Relaxed point defects in SiN3B2 (P-6)

Each is one defect in a periodic cell, named by the atoms that it adds and removes. Nearby atoms may have rearranged, and its site needn't be the most stable one. Unless it was free, the lattice is the bulk crystal's, which may come from another functional.

One N vacancy (B36N53Si18, net moment 1 μB), relaxed in r2SCAN:
107
Lattice="-7.4998 -4.33 0 7.4998 -4.33 0 0 0 17.375" pbc="T T T"
Si 2.542 -1.5 1.131
Si 0.011 -5.783 1.245
Si -2.502 -4.35 1.236
Si 2.525 -4.361 1.245
Si -7.356 -4.285 1.224
Si -5.104 -2.993 1.225
Si 0.027 -2.889 1.235
Si 5.021 -2.92 1.245
Si -2.476 -1.476 1.271
N -0.822 -7.234 1.768
N -3.312 -5.806 1.764
N 1.684 -5.792 1.767
N 4.189 -4.362 1.781
N -0.827 -4.329 1.772
N -3.379 -2.926 1.76
N 1.693 -2.913 1.762
N -0.769 -1.419 1.761
B -0.004 -8.638 5.22
N -2.502 -7.196 5.228
N -0.001 -7.196 5.229
N 2.498 -7.196 5.216
B -3.752 -6.474 5.229
B -1.252 -6.474 5.233
B 1.248 -6.473 5.227
B 3.749 -6.474 5.229
N -6.252 -5.031 5.196
N -3.752 -5.03 5.229
N -1.252 -5.031 5.239
N 1.247 -5.03 5.235
N 3.747 -5.032 5.238
N 6.247 -5.03 5.231
B -5.001 -4.309 5.217
B -2.501 -4.309 5.235
B -0.003 -4.309 5.232
B 2.498 -4.309 5.236
B 4.997 -4.309 5.233
N -2.501 -2.866 5.233
N -0.002 -2.866 5.222
N 2.499 -2.866 5.231
B -1.252 -2.144 5.229
B 1.248 -2.146 5.215
N -0.011 -8.642 8.682
B -2.511 -7.198 8.684
B -0.011 -7.198 8.683
B 2.489 -7.198 8.683
N -3.761 -6.477 8.683
N -1.261 -6.477 8.683
N 1.239 -6.477 8.683
N 3.739 -6.477 8.683
B -6.261 -5.033 8.682
B -3.761 -5.033 8.683
B -1.261 -5.033 8.684
B 1.239 -5.033 8.683
B 3.739 -5.033 8.684
B 6.239 -5.033 8.683
N -5.011 -4.312 8.681
N -2.511 -4.312 8.683
N -0.011 -4.312 8.683
N 2.489 -4.312 8.683
N 4.989 -4.312 8.684
B -2.511 -2.868 8.683
B -0.011 -2.868 8.683
B 2.489 -2.868 8.683
N -1.261 -2.147 8.683
N 1.239 -2.147 8.682
B -0.021 -8.645 12.134
N -2.52 -7.202 12.144
N -0.02 -7.202 12.137
N 2.479 -7.202 12.145
B -3.77 -6.48 12.137
B -1.27 -6.48 12.139
B 1.229 -6.48 12.141
B 3.73 -6.48 12.141
N -6.271 -5.037 12.13
N -3.771 -5.036 12.136
N -1.271 -5.037 12.137
N 1.229 -5.036 12.141
N 3.729 -5.037 12.139
N 6.229 -5.036 12.138
B -5.021 -4.315 12.137
B -2.52 -4.315 12.137
B -0.021 -4.315 12.141
B 2.479 -4.315 12.138
B 4.979 -4.315 12.141
N -2.52 -2.872 12.139
N -0.021 -2.872 12.144
N 2.48 -2.872 12.135
B 1.23 -2.15 12.135
B -1.27 -2.15 12.14
N -3.284 -5.817 15.621
N -5.791 -4.397 15.574
N -0.806 -4.37 15.646
N 1.686 -2.948 15.621
N -0.795 -7.268 15.679
N 1.698 -5.83 15.681
N 4.197 -4.376 15.667
N -3.312 -2.925 15.677
N -0.806 -1.478 15.673
Si 2.542 -1.51 16.105
Si 0.024 -5.809 16.217
Si -2.468 -4.372 16.197
Si 2.53 -4.375 16.208
Si -4.986 -2.965 16.164
Si 0.027 -2.932 16.196
Si 5.029 -2.932 16.208
Si -2.473 -1.484 16.224
Si 0.064 -0.048 16.162
